Relaxed point defects in Ca2HfY2Si3O13 (P-1)

Each is one defect in a periodic cell, named by the atoms that it adds and removes. Nearby atoms may have rearranged, and its site needn't be the most stable one. Unless it was free, the lattice is the bulk crystal's, which may come from another functional.

One interstitial Y atom (Ca12Hf6O78Si18Y13, charge +2, atomic moments summing to 0.9 μB), loosely relaxed in r2SCAN+rVV10:
127
Lattice="-4.6835 6.5733 -7.9441 -4.4098 6.9008 7.9448 9.2774 6.7374 0.0008" pbc="T T T"
Hf -2.42 8.223 -7.925
O -2.758 9.507 -6.183
O -2.589 7.077 -6.026
O 1.721 11.831 -5.763
Ca -0.1 6.605 -5.251
O 4.058 13.071 -5.258
Ca 0.143 9.985 -5.248
O 3.906 10.533 -5.128
Si -2.686 8.365 -5.016
Si 3.051 11.886 -4.841
O 1.779 8.145 -4.703
O 1.845 14.796 -4.574
O -4.031 8.383 -4.159
O -1.33 8.43 -4.154
O -3.303 4.885 -3.776
O -0.601 4.929 -3.774
O -3.158 11.804 -3.779
O -0.436 11.72 -3.736
O 2.867 11.907 -3.228
Si 1.595 8.165 -3.089
Si 1.664 14.971 -2.967
Si -1.947 4.947 -2.916
Si -1.809 11.739 -2.904
O 0.741 9.519 -2.801
O 0.819 16.358 -2.781
Ca -4.533 6.709 -2.677
O 0.588 6.979 -2.674
Ca -4.641 10.081 -2.712
Ca 4.503 10.065 -2.682
Ca 4.671 6.718 -2.588
O 0.68 13.828 -2.305
O 2.925 8.219 -2.167
O 3.016 15.033 -2.054
Y 1.13 11.456 -1.989
Y -1.15 15.297 -2.009
Y 0.967 4.929 -1.897
O -2.042 6.235 -1.904
Y -1.12 8.317 -1.856
O -1.912 10.485 -1.857
Y 1.077 18.433 -1.851
Y -1.151 1.629 -1.842
O -1.737 12.937 -1.755
O -1.873 3.804 -1.749
O -3.557 8.442 -1.467
O 5.683 8.523 -1.475
O -3.439 15.281 -1.516
O -4.174 11.88 -0.867
O 4.967 5.11 -0.848
O 4.979 11.886 -0.808
O 2.714 3.674 -0.71
O 2.827 10.327 -0.701
O -6.446 10.518 -0.659
O 2.517 6.206 -0.518
O -6.624 13.041 -0.523
O 2.404 12.824 -0.445
O 0.295 1.701 -0.075
Si 3.531 4.975 -0.105
O 0.358 8.307 -0.114
Si 3.544 11.685 -0.074
Si -5.613 11.826 -0.104
Hf -2.211 5.089 -0.006
Hf 7.007 5.176 0.024
Hf 2.322 8.3 -0.01
O -0.145 11.318 0.046
Hf -2.212 11.64 -0.03
Y 0.134 13.484 0.016
Hf 2.451 15.317 0.04
O 0.382 15.65 -0.035
O -0.242 5.036 0.087
Si -3.428 8.391 0.117
Si 5.798 8.501 0.117
Si -3.306 15.266 0.088
O -0.122 18.648 0.129
O -2.152 14.133 0.448
O -2.417 7.176 0.536
O 6.81 7.269 0.532
O -2.593 9.701 0.668
O 6.616 9.801 0.722
O -2.593 16.625 0.717
O -4.737 15.057 0.824
O -4.865 8.336 0.882
O 4.361 8.368 0.859
O 3.648 4.951 1.486
O 3.672 11.672 1.531
O -5.484 11.775 1.479
O 1.936 9.559 1.723
O 1.959 14.018 1.759
Y -0.916 1.809 1.908
Y 1.204 5.108 1.852
O 2.171 7.158 1.908
Y -0.842 8.515 1.866
Y -7.92 11.896 1.869
O 2.159 16.47 1.875
Y 1.385 11.65 2.027
Y -0.893 15.499 2.006
O -2.779 11.923 2.063
O -2.816 5.185 2.185
O -0.444 13.123 2.327
Ca 4.659 6.758 2.597
O -0.517 6.441 2.679
Ca -4.469 6.755 2.713
Ca -4.407 10.132 2.722
Ca 4.979 10.143 2.743
O -0.616 3.87 2.794
O -0.584 10.592 2.791
Si 2.046 8.439 2.903
Si 2.044 15.211 2.914
Si -1.43 11.98 2.98
Si -1.485 5.212 3.113
O -2.683 8.377 3.231
O 3.419 8.568 3.743
O 0.672 15.234 3.749
O 0.715 8.514 3.775
O 3.392 15.132 3.789
O 1.5 11.806 4.217
O 4.204 11.862 4.183
O -1.613 12.148 4.587
O -1.676 5.264 4.726
Si -2.873 8.427 4.843
Si 2.874 11.936 5.056
Ca 0.116 6.884 5.246
O -3.744 9.767 5.162
Ca -0.062 10.235 5.216
O -3.84 7.197 5.276
O -1.541 8.454 5.77
O 2.749 13.218 6.05
O 2.986 10.817 6.237

One interstitial Si atom (Ca12Hf6O78Si19Y12, charge +4), loosely relaxed in r2SCAN+rVV10:
127
Lattice="-4.6835 6.5733 -7.9441 -4.4098 6.9008 7.9448 9.2774 6.7374 0.0008" pbc="T T T"
O -2.787 9.483 -6.238
Y -3.513 5.036 -6.039
O -2.514 7.072 -5.992
O 1.747 11.795 -5.753
O 4.057 13.109 -5.309
Ca -0.127 6.621 -5.221
Ca 0.167 10.015 -5.212
Si -2.681 8.394 -5.022
O 3.949 10.646 -4.889
Si 3.033 11.988 -4.78
O 1.898 8.228 -4.717
O 1.887 14.932 -4.591
O -4.045 8.387 -4.199
O -1.328 8.498 -4.155
O -3.214 4.887 -3.791
O -3.221 11.484 -3.824
O -0.496 11.723 -3.766
O -0.505 4.955 -3.733
O 2.821 12.105 -3.184
Si 1.661 8.277 -3.105
Si -1.875 11.662 -2.974
Si 1.654 14.949 -2.984
Si -1.876 4.952 -2.909
O 0.806 9.63 -2.818
Ca -4.826 10.001 -2.783
Ca -4.462 6.719 -2.704
O 0.671 7.056 -2.71
Ca 4.555 10.106 -2.609
O 0.796 16.297 -2.613
Ca 4.655 6.722 -2.501
O 0.612 13.777 -2.548
O 2.97 8.297 -2.145
Y -1.157 15.136 -2.083
O -2.12 12.944 -1.975
O 2.983 14.916 -2.032
Y -1.128 1.655 -1.858
Y 1.026 4.975 -1.896
O -1.99 6.253 -1.915
Y -1.056 8.316 -1.884
Y 1.076 11.657 -1.949
Y 1.029 18.417 -1.867
O -1.749 10.525 -1.765
O -1.828 3.822 -1.733
O -3.516 8.507 -1.526
O 5.745 8.506 -1.479
O -3.438 15.246 -1.498
O -4.338 11.791 -0.891
O 5.015 11.904 -0.854
O 5.002 5.045 -0.821
O 2.739 3.666 -0.716
O 2.786 10.43 -0.707
O 2.599 6.235 -0.571
O -6.528 10.326 -0.625
O -6.771 12.885 -0.415
O 2.466 12.921 -0.359
Hf -2.486 11.583 -0.178
O 0.31 1.61 -0.098
Si 3.546 4.968 -0.095
O 0.366 8.473 -0.126
Si -5.752 11.654 -0.065
Si 3.594 11.731 -0.093
Hf -2.176 5.108 -0.016
Hf 7.008 5.149 0.023
Hf 2.347 8.366 -0.032
O -0.336 12.041 -0.02
Hf -6.83 15.076 0.027
O -0.203 5.095 0.07
Si -3.422 8.398 0.055
Si 5.827 8.493 0.116
O 0.252 14.765 0.093
Hf 2.486 15.04 0.075
Si -3.303 15.255 0.084
O -0.142 18.342 0.211
O -2.17 13.961 0.379
O -2.357 7.242 0.483
O 6.811 7.243 0.547
Si -0.589 13.492 0.58
O -2.693 9.754 0.665
O 6.635 9.808 0.705
O -2.492 16.525 0.715
O -4.877 8.274 0.792
O 4.372 8.385 0.831
O -4.691 15.004 0.848
O 3.634 4.966 1.497
O -5.531 11.614 1.517
O 3.77 11.671 1.5
O 1.992 9.641 1.706
O 1.752 16.303 1.722
Y -0.906 1.848 1.875
Y 1.201 5.096 1.851
O 2.107 7.208 1.873
Y -0.816 8.494 1.865
Y 1.547 11.762 2.021
O -2.751 11.991 1.986
O 2.294 13.932 2.022
O -2.821 5.267 2.141
Y -0.757 15.789 2.088
O -0.456 13.266 2.218
O -0.498 10.698 2.546
Ca 4.677 6.78 2.617
O -0.665 3.892 2.732
O -0.496 6.454 2.745
Ca 5.021 10.158 2.708
Ca 4.754 13.527 2.749
Ca -4.249 10.176 2.805
Si 2.052 8.502 2.865
Si -1.411 11.98 2.903
Si 2.054 15.252 2.97
Si -1.511 5.232 3.098
O -2.606 8.438 3.255
O 3.432 8.593 3.693
O 0.724 8.58 3.755
O 0.686 15.194 3.813
O 3.413 15.486 3.791
O 1.483 11.838 4.217
O 4.186 11.818 4.163
O -1.544 12.138 4.495
O -1.737 5.22 4.71
Si -2.827 8.411 4.87
Si 2.867 11.873 5.062
Ca 0.186 6.834 5.175
O -3.861 7.2 5.198
O -3.644 9.778 5.22
Ca -0.037 10.218 5.255
O -1.512 8.342 5.833
O 2.845 13.157 6.081
O 2.958 10.724 6.208

One interstitial Si atom (Ca12Hf6O78Si19Y12, charge +3, atomic moments summing to 0.8 μB), loosely relaxed in r2SCAN+rVV10:
127
Lattice="-4.6835 6.5733 -7.9441 -4.4098 6.9008 7.9448 9.2774 6.7374 0.0008" pbc="T T T"
Hf -2.422 8.187 -7.918
O -2.826 9.482 -6.223
O -2.521 7.07 -5.992
O 1.726 11.883 -5.732
Ca -0.116 6.635 -5.256
O 4.072 13.105 -5.309
Ca 0.188 10.04 -5.206
Si -2.677 8.387 -5.015
O 3.915 10.603 -5.023
Si 3.051 11.965 -4.807
O 1.877 8.231 -4.707
O 1.888 14.997 -4.637
O -4.028 8.377 -4.168
O -1.318 8.505 -4.162
O -3.227 4.85 -3.795
O -0.517 4.974 -3.756
O -3.208 11.586 -3.752
O -0.494 11.726 -3.749
O 2.906 12.026 -3.199
Si 1.654 8.273 -3.096
Si 1.669 14.982 -3.03
Si -1.881 4.95 -2.922
Si -1.843 11.684 -2.913
O 0.809 9.629 -2.794
Ca -4.795 10.018 -2.758
Ca -4.472 6.708 -2.673
O 0.662 7.057 -2.693
Ca 4.515 10.086 -2.679
O 0.655 13.779 -2.634
O 0.795 16.304 -2.605
Ca 4.663 6.722 -2.523
O 2.965 8.284 -2.138
O 3.001 14.96 -2.092
Y 1.128 11.676 -1.961
Y -1.121 15.137 -2.013
Y -1.147 1.647 -1.867
Y 1.004 4.971 -1.892
O -2.001 6.254 -1.93
Y -1.056 8.318 -1.883
Y 1.025 18.426 -1.864
O -1.725 10.507 -1.754
O -2.002 12.941 -1.841
O -1.767 3.832 -1.737
O -3.51 8.51 -1.498
O 5.732 8.542 -1.492
O -3.445 15.287 -1.497
O -4.323 11.808 -0.857
O 5.075 11.823 -0.866
O 4.979 5.087 -0.828
O 2.724 3.679 -0.716
O 2.801 10.424 -0.699
O -6.53 10.332 -0.641
O 2.567 6.241 -0.543
O 2.644 12.971 -0.469
O -6.757 12.899 -0.423
O 0.306 1.631 -0.11
Si 3.532 4.98 -0.091
O 0.367 8.437 -0.104
Hf -2.467 11.524 -0.124
Si -5.753 11.653 -0.066
Si 3.645 11.713 -0.113
Hf -2.172 5.093 -0.011
Hf 6.992 5.187 0.013
Hf 2.349 8.364 -0.015
O 0.243 14.607 0.035
Hf 2.463 15.007 0.037
O -0.194 5.096 0.095
Si -3.426 8.378 0.083
Si 5.83 8.515 0.105
O 0.077 11.915 0.058
Si -3.336 15.367 0.093
O -0.145 18.41 0.168
O -2.394 7.189 0.501
O 6.841 7.277 0.504
Si -0.684 13.312 0.499
O -2.16 14.249 0.515
O -2.639 9.683 0.727
O 6.653 9.818 0.697
O -2.602 16.69 0.735
O -4.891 8.301 0.802
O 4.386 8.389 0.839
O -4.738 15.089 0.841
O 3.625 4.964 1.504
O -5.562 11.599 1.521
O 3.77 11.675 1.483
O 1.995 9.633 1.725
O 1.711 16.263 1.669
Y -0.884 1.855 1.875
Y 1.211 5.109 1.882
O 2.13 7.208 1.902
Y -0.832 8.483 1.881
Y -7.933 11.91 1.881
Y 1.499 11.757 1.961
O -2.81 11.966 2.029
O 2.29 13.902 1.987
Y -0.796 15.664 1.989
O -2.819 5.238 2.171
O -0.508 13.21 2.19
O -0.557 10.661 2.604
O -0.498 6.448 2.746
Ca 4.658 6.799 2.656
Ca 4.988 10.161 2.701
Ca 4.736 13.516 2.732
O -0.637 3.894 2.77
Ca -4.273 10.164 2.803
Si 2.047 8.502 2.893
Si -1.444 11.976 2.92
Si 2.026 15.223 2.926
Si -1.505 5.226 3.119
O -2.634 8.393 3.256
O 3.412 8.601 3.743
O 0.706 8.564 3.763
O 0.653 15.163 3.763
O 3.371 15.477 3.77
O 1.47 11.805 4.199
O 4.179 11.818 4.16
O -1.563 12.158 4.516
O -1.724 5.234 4.731
Si -2.848 8.404 4.868
Si 2.85 11.865 5.048
Ca 0.177 6.852 5.224
O -3.883 7.2 5.214
O -3.658 9.78 5.194
Ca -0.063 10.231 5.219
O -1.533 8.354 5.829
O 2.792 13.17 6.04
O 2.972 10.736 6.216

O in place of one Ca atom (Ca11Hf6O79Si18Y12, charge -2), loosely relaxed in r2SCAN+rVV10:
126
Lattice="-4.6835 6.5733 -7.9441 -4.4098 6.9008 7.9448 9.2774 6.7374 0.0008" pbc="T T T"
Hf -2.398 8.207 -7.919
O -2.715 9.487 -6.186
O -2.581 7.051 -6.037
Y -5.588 8.324 -6.033
O 1.668 11.79 -5.919
O 3.966 12.966 -5.377
Ca -0.087 6.629 -5.257
Ca 0.144 10.011 -5.234
O 3.865 10.45 -5.24
Si -2.726 8.331 -5.011
Si 2.971 11.782 -4.918
O 1.792 8.25 -4.711
O 1.874 14.956 -4.66
O -4.11 8.345 -4.257
O -1.368 8.416 -4.144
O -3.146 4.633 -3.82
O -0.512 4.973 -3.776
O -0.587 11.705 -3.832
O -3.267 11.508 -3.739
O 2.56 11.694 -3.376
Si 1.598 8.279 -3.096
Si 1.648 14.966 -3.045
Si -1.868 4.905 -2.907
Si -1.896 11.673 -2.917
O 0.693 9.58 -2.753
Ca 4.42 10.187 -2.751
O 0.795 16.335 -2.756
O 0.654 7.028 -2.687
Ca -4.814 9.848 -2.74
Ca -4.484 13.392 -2.683
O 0.609 13.765 -2.696
O 2.937 8.307 -2.17
O -2.027 12.998 -1.956
O 2.895 14.961 -2.018
Y 0.949 4.938 -1.891
O -1.93 6.176 -1.863
Y -1.122 8.323 -1.874
Y 0.912 11.658 -1.89
Y -1.056 15.104 -1.866
Y 1.092 18.396 -1.892
Y -1.119 1.614 -1.847
O -1.565 3.815 -1.707
O -1.63 10.604 -1.716
O -3.387 8.647 -1.51
O 5.73 8.562 -1.536
O -3.474 15.239 -1.502
O 4.559 12.51 -1.261
O 4.975 5.086 -0.882
O 5.283 11.259 -0.753
O -4.201 11.811 -0.841
O 2.709 3.695 -0.694
O -6.503 10.438 -0.662
O 2.712 10.466 -0.723
O 2.569 6.279 -0.546
O -6.617 12.989 -0.509
O 2.227 12.929 -0.326
Si 3.474 11.834 -0.187
O 0.328 1.676 -0.088
Si 3.532 5.013 -0.132
O 0.375 8.417 -0.097
Si -5.645 11.723 -0.098
O 0.367 15.158 -0.091
Hf -2.06 5.127 0.004
Hf 2.342 8.404 -0.015
Hf -2.182 11.843 0.005
Hf 2.343 15.086 0.027
O -0.102 18.544 0.044
O -0.1 5.099 0.146
Si -3.391 8.503 0.065
Si 5.852 8.526 0.059
Si -3.332 15.225 0.091
O -0.243 11.808 0.164
O 6.839 7.255 0.431
O -2.364 7.264 0.474
O -2.342 13.973 0.489
O -2.473 16.522 0.629
O -2.596 9.805 0.739
O 6.724 9.782 0.684
O -4.844 8.367 0.791
O 4.41 8.429 0.818
O -4.759 15.141 0.859
O 3.758 11.789 1.392
O 3.643 5.002 1.462
O -5.508 11.704 1.497
O 1.972 9.694 1.734
O 1.972 16.395 1.741
Y 1.289 11.916 1.804
Y 1.267 5.099 1.906
O 2.175 7.251 1.907
Y -0.836 8.54 1.874
Y -0.779 15.287 1.883
Y 1.315 18.596 1.908
O 2.244 13.988 2.004
O -2.799 5.255 2.143
O -2.755 11.987 2.165
Ca 4.938 10.196 2.649
Ca 4.719 13.546 2.638
O -0.641 3.879 2.695
O -0.478 6.444 2.694
Ca 4.681 6.806 2.671
Ca -4.262 10.18 2.721
O -0.435 13.192 2.688
O -0.587 10.605 2.758
Si 2.062 8.554 2.903
Si 2.102 15.316 2.96
Si -1.471 5.216 3.083
Si -1.416 11.963 3.091
O -2.648 8.343 3.235
O 0.712 8.521 3.758
O 3.414 8.653 3.765
O 0.733 15.294 3.781
O 3.47 15.419 3.805
O 1.52 11.761 4.117
O 4.232 11.869 4.12
O -1.681 5.227 4.69
O -1.608 12.003 4.703
Si -2.829 8.401 4.848
Si 2.878 11.859 4.97
O -3.65 9.761 5.167
Ca 0.009 10.216 5.211
O -3.826 7.191 5.271
Ca 0.259 13.635 5.263
O -1.497 8.403 5.78
O 2.771 13.16 5.968
O 2.975 10.73 6.145
Hf 2.615 12.022 7.892

O in place of one Ca atom (Ca11Hf6O79Si18Y12, charge -4), loosely relaxed in r2SCAN+rVV10:
126
Lattice="-4.6835 6.5733 -7.9441 -4.4098 6.9008 7.9448 9.2774 6.7374 0.0008" pbc="T T T"
Hf -2.434 8.138 -7.86
O -2.777 9.49 -6.194
Y -5.59 8.35 -6.018
O -2.475 7.076 -5.897
O 1.735 11.778 -5.762
O 4.078 12.945 -5.368
Ca 0.212 9.982 -5.215
Ca 0.05 13.355 -5.2
O 3.857 10.364 -5.13
Si -2.705 8.408 -4.963
Si 3.098 11.77 -4.858
O 1.797 8.148 -4.702
O 1.911 14.969 -4.598
O -4.119 8.357 -4.258
O -1.363 8.577 -4.092
O -3.239 4.763 -3.936
O -0.502 4.936 -3.858
O -3.059 11.672 -3.898
O -0.404 11.658 -3.746
O 2.9 11.883 -3.245
Si -1.9 4.914 -3.087
Si 1.614 8.227 -3.091
Si 1.686 14.989 -2.978
Si -1.791 11.651 -2.938
O 0.82 9.599 -2.757
Ca -4.554 6.859 -2.681
Ca 4.504 10.054 -2.741
Ca -4.352 13.278 -2.684
O 0.692 13.733 -2.667
Ca 4.638 6.643 -2.592
O 0.629 7.028 -2.628
O 0.733 16.261 -2.635
O 2.958 8.232 -2.174
O -2.051 6.236 -2.116
O -5.818 11.802 -2.035
O 2.94 14.936 -1.971
Y 1.272 18.367 -1.953
O -1.798 3.796 -1.887
Y 1.009 4.93 -1.927
O -1.884 12.958 -1.933
Y 8.133 8.323 -1.812
Y -1.104 8.354 -1.84
Y 1.059 11.667 -1.848
Y -1.018 15.055 -1.799
O -1.668 10.566 -1.722
O -3.469 8.53 -1.552
O 5.667 8.483 -1.471
O -3.43 15.191 -1.482
O 5.028 11.861 -0.936
O 4.954 5.022 -0.823
O 2.671 3.685 -0.658
O 2.852 10.365 -0.692
O 2.59 6.252 -0.523
O -4.032 12.182 -0.467
O -6.739 10.38 -0.358
O 2.548 12.881 -0.402
Si -5.657 11.749 -0.35
Hf -2.15 5.146 -0.248
O -6.871 13.001 -0.214
Si 3.519 4.969 -0.074
O 0.422 8.476 -0.096
Si 3.64 11.697 -0.098
O 0.275 1.662 -0.05
O -0.177 5.184 -0.037
Hf 2.371 8.37 0.011
Si -3.349 8.521 0.023
Hf -2.122 11.849 -0.007
O 0.431 15.037 -0.025
Hf -2.085 18.55 0.009
Si 5.826 8.473 0.119
O -0.081 11.794 0.126
Hf 2.407 15.129 0.093
Si -3.301 15.206 0.109
O -0.16 18.461 0.055
O -2.155 7.391 0.28
O 6.796 7.206 0.53
O -2.218 14.031 0.507
O 6.727 9.757 0.581
O -2.591 9.836 0.689
O -2.511 16.528 0.709
O -4.744 8.295 0.849
O -4.747 15.133 0.844
O 4.405 8.382 0.905
O -5.525 11.631 1.377
O 3.648 4.982 1.52
O 3.798 11.637 1.487
O -2.787 5.386 1.608
Y -7.823 11.81 1.675
O 1.986 9.663 1.772
Y 1.188 5.092 1.885
O 2.104 7.233 1.885
Y -0.818 8.503 1.884
Y 1.337 11.855 1.854
Y -0.737 15.242 1.915
O 1.948 16.302 1.884
O 2.317 13.893 2.037
O -2.724 11.962 2.17
O -0.685 3.919 2.437
Ca -4.528 13.438 2.495
Ca -4.291 10.145 2.59
O -0.571 10.568 2.733
O -0.406 13.145 2.659
Si -1.651 5.162 2.783
O -0.604 6.41 2.79
Ca 4.813 13.438 2.764
Si 2.063 8.51 2.923
Ca 5.013 10.214 2.858
Si 2.137 15.183 3.031
Si -1.387 11.928 3.08
O -2.641 8.383 3.275
O 0.706 8.493 3.766
O 3.412 8.56 3.795
O -2.709 4.94 3.925
O 0.777 15.154 3.867
O 3.506 15.348 3.854
O 4.054 11.834 4.147
O 1.407 11.738 4.216
O -1.582 11.968 4.693
Si -2.841 8.396 4.895
Si 2.778 11.822 5.064
O -3.675 9.747 5.249
O -3.857 7.19 5.286
Ca 0.002 10.135 5.266
O -1.519 8.351 5.848
O 2.705 13.137 6.049
O 2.87 10.674 6.207

O in place of one Ca atom (Ca11Hf6O79Si18Y12, charge -1, atomic moments summing to 0.9 μB), loosely relaxed in r2SCAN+rVV10:
126
Lattice="-4.6835 6.5733 -7.9441 -4.4098 6.9008 7.9448 9.2774 6.7374 0.0008" pbc="T T T"
O -2.736 9.488 -6.179
O -2.587 7.046 -6.031
O 1.683 11.814 -5.908
Ca -0.07 6.627 -5.256
O 3.984 12.982 -5.349
Ca 0.155 10.011 -5.228
O 3.872 10.462 -5.241
Si -2.716 8.327 -5.018
Si 2.977 11.784 -4.908
O 1.798 8.251 -4.709
O 1.879 14.952 -4.666
O -4.134 8.358 -4.279
O -1.38 8.418 -4.13
O -3.146 4.642 -3.82
O -0.511 4.978 -3.777
O -0.587 11.697 -3.822
O -3.271 11.49 -3.739
O 2.585 11.703 -3.362
Si 1.609 8.279 -3.093
Si 1.651 14.965 -3.05
Si -1.865 4.91 -2.907
Si -1.903 11.662 -2.916
O 0.705 9.585 -2.756
O 0.8 16.334 -2.759
O 0.658 7.033 -2.685
Ca -4.842 9.877 -2.707
Ca 4.434 10.171 -2.745
Ca -4.481 13.396 -2.683
O 0.614 13.762 -2.702
O 2.945 8.303 -2.165
O -2.029 12.987 -1.952
O 2.902 14.958 -2.025
Y -1.121 1.617 -1.861
Y 0.954 4.935 -1.895
O -1.931 6.184 -1.865
Y -1.097 8.316 -1.856
Y 0.905 11.663 -1.879
Y -1.056 15.099 -1.87
Y 1.084 18.395 -1.89
O -1.565 3.819 -1.707
O -1.654 10.585 -1.712
O -3.385 8.648 -1.518
O 5.734 8.559 -1.542
O -3.469 15.247 -1.501
O 4.557 12.516 -1.271
O 4.973 5.087 -0.878
O 5.283 11.275 -0.765
O -4.204 11.804 -0.846
O 2.707 3.688 -0.691
O -6.504 10.437 -0.666
O 2.713 10.471 -0.726
O 2.565 6.273 -0.536
O -6.619 12.987 -0.508
O 2.222 12.93 -0.332
Si 3.469 11.839 -0.191
O 0.327 1.675 -0.089
Si 3.53 5.007 -0.13
O 0.38 8.415 -0.09
Si -5.646 11.722 -0.1
O 0.364 15.162 -0.093
Hf -2.063 5.128 0
Hf 2.349 8.404 -0.014
Hf -2.192 11.849 0.01
Hf -6.806 15.103 0.007
Hf 2.342 15.079 0.022
O -0.103 5.096 0.149
Si -3.391 8.496 0.07
Si 5.845 8.526 0.053
Si -3.339 15.233 0.093
O -0.108 18.568 0.08
O -0.25 11.805 0.152
O 6.837 7.259 0.432
O -2.363 7.262 0.467
O -2.352 13.979 0.494
O -2.489 16.533 0.642
O -2.603 9.804 0.727
O 6.718 9.784 0.678
O -4.847 8.362 0.781
O 4.408 8.426 0.815
O -4.771 15.145 0.86
O 3.76 11.792 1.386
O 3.643 4.989 1.467
O -5.51 11.704 1.496
O 1.978 9.694 1.734
O 1.974 16.388 1.736
Y 1.286 11.91 1.809
Y -0.933 1.774 1.87
Y 1.27 5.117 1.903
O 2.183 7.252 1.913
Y -0.832 8.541 1.877
Y -7.925 11.838 1.91
Y -0.781 15.28 1.879
O 2.242 13.983 1.998
O -2.792 5.249 2.139
O -2.754 11.981 2.16
Ca 4.934 10.198 2.649
Ca 4.72 13.542 2.635
O -0.637 3.871 2.695
O -0.476 6.44 2.7
Ca 4.668 6.809 2.679
Ca -4.264 10.178 2.726
O -0.435 13.19 2.679
O -0.585 10.604 2.753
Si 2.063 8.559 2.906
Si 2.101 15.308 2.956
Si -1.471 5.214 3.086
Si -1.415 11.961 3.087
O -2.648 8.34 3.231
O 0.71 8.521 3.757
O 3.414 8.657 3.769
O 0.726 15.295 3.771
O 3.467 15.415 3.8
O 1.524 11.754 4.125
O 4.234 11.868 4.121
O -1.683 5.218 4.692
O -1.609 12.004 4.698
Si -2.83 8.399 4.844
Si 2.883 11.858 4.975
O -3.651 9.759 5.162
Ca 0.004 10.215 5.206
O -3.825 7.189 5.271
Ca 0.259 13.63 5.259
O -1.499 8.4 5.78
O 2.774 13.159 5.973
O 2.998 10.736 6.16
Hf 2.6 12.024 7.886

O in place of one Ca atom (Ca11Hf6O79Si18Y12, charge -3, atomic moments summing to 0.9 μB), loosely relaxed in r2SCAN+rVV10:
126
Lattice="-4.6835 6.5733 -7.9441 -4.4098 6.9008 7.9448 9.2774 6.7374 0.0008" pbc="T T T"
Hf -2.393 8.207 -7.922
O -2.728 9.481 -6.187
O -2.569 7.049 -6.037
Y -5.568 8.305 -6.024
O 1.672 11.766 -5.916
O 3.969 12.949 -5.377
Ca -0.066 6.633 -5.263
O 3.881 10.439 -5.287
Ca 0.153 10.02 -5.22
Si -2.714 8.328 -5.008
Si 2.984 11.753 -4.926
O 1.8 8.256 -4.7
O 1.873 14.953 -4.663
O -4.088 8.33 -4.241
O -1.35 8.42 -4.149
O -3.152 4.662 -3.868
O -0.506 4.982 -3.783
O -3.246 11.526 -3.762
O -0.562 11.716 -3.83
O 2.575 11.642 -3.388
Si 1.609 8.291 -3.083
Si 1.643 14.978 -3.051
Si -1.881 4.926 -2.944
Si -1.879 11.685 -2.928
Ca -4.807 9.854 -2.754
O 0.779 16.34 -2.765
O 0.663 7.038 -2.677
O 0.695 9.584 -2.737
Ca -4.489 13.386 -2.694
O 0.623 13.768 -2.683
Ca 4.477 10.239 -2.645
O 2.949 8.32 -2.159
O -2.026 13.003 -1.958
O 2.887 14.994 -2.024
Y 0.935 4.953 -1.873
O -1.942 6.185 -1.891
Y -1.121 8.332 -1.87
Y 0.969 11.673 -1.859
Y -1.051 15.101 -1.863
Y 1.093 18.398 -1.901
Y -1.132 1.62 -1.829
O -1.664 3.808 -1.758
O -1.634 10.609 -1.728
O 5.747 8.517 -1.529
O -3.381 8.675 -1.509
O -3.483 15.233 -1.502
O 4.408 12.788 -1.325
O 4.963 5.078 -0.894
O -4.2 11.807 -0.857
O 2.692 3.696 -0.689
O -6.514 10.451 -0.667
O 2.698 10.493 -0.697
O 2.551 6.277 -0.54
O 5.204 11.055 -0.455
O -6.604 12.998 -0.513
O 2.229 12.923 -0.285
Si 3.641 11.835 -0.204
O 0.34 1.641 -0.088
Si 3.524 5.014 -0.136
O 0.38 8.428 -0.088
Si -5.642 11.722 -0.108
O 0.367 15.153 -0.087
Hf -2.195 5.079 -0.049
Hf 2.355 8.448 -0.01
Hf -2.175 11.837 -0.004
Hf 2.348 15.039 0.024
O -0.109 18.552 0.022
O -0.178 5.05 0.135
Si -3.401 8.502 0.062
Si 5.876 8.524 0.068
Si -3.332 15.223 0.089
O -0.249 11.805 0.162
O 6.809 7.199 0.44
O -2.398 7.249 0.473
O -2.35 13.967 0.49
O -2.467 16.514 0.621
O 6.88 9.677 0.689
O -2.587 9.8 0.736
O -4.849 8.407 0.806
O 4.431 8.442 0.832
O -4.756 15.147 0.865
O 3.702 11.846 1.438
O 3.644 4.997 1.458
O -5.492 11.709 1.487
O 2 9.691 1.75
O 1.97 16.397 1.733
Y 1.34 11.922 1.756
Y 1.235 5.097 1.865
O 2.172 7.246 1.898
Y -0.849 8.532 1.87
Y -0.768 15.278 1.887
Y 1.314 18.591 1.87
O 2.245 14.006 2.034
O -2.811 5.218 2.133
O -2.74 11.986 2.16
Ca 4.895 10.208 2.602
Ca 4.707 13.552 2.641
O -0.626 3.866 2.733
O -0.495 6.436 2.68
Ca 4.7 6.804 2.658
Ca -4.256 10.184 2.713
O -0.417 13.189 2.691
O -0.585 10.588 2.76
Si 2.063 8.538 2.905
Si 2.101 15.343 2.971
Si -1.481 5.2 3.069
Si -1.397 11.956 3.085
O -2.659 8.358 3.243
O 0.71 8.508 3.753
O 3.413 8.63 3.771
O 0.733 15.325 3.797
O 3.47 15.45 3.815
O 1.529 11.754 4.101
O 4.241 11.868 4.127
O -1.69 5.239 4.68
O -1.61 12.001 4.697
Si -2.842 8.414 4.856
Si 2.879 11.854 4.963
O -3.664 9.771 5.191
Ca 0.014 10.217 5.196
Ca 0.268 13.64 5.248
O -3.835 7.201 5.273
O -1.502 8.411 5.777
O 2.77 13.156 5.956
O 2.962 10.722 6.136
Hf 2.606 12.019 7.883
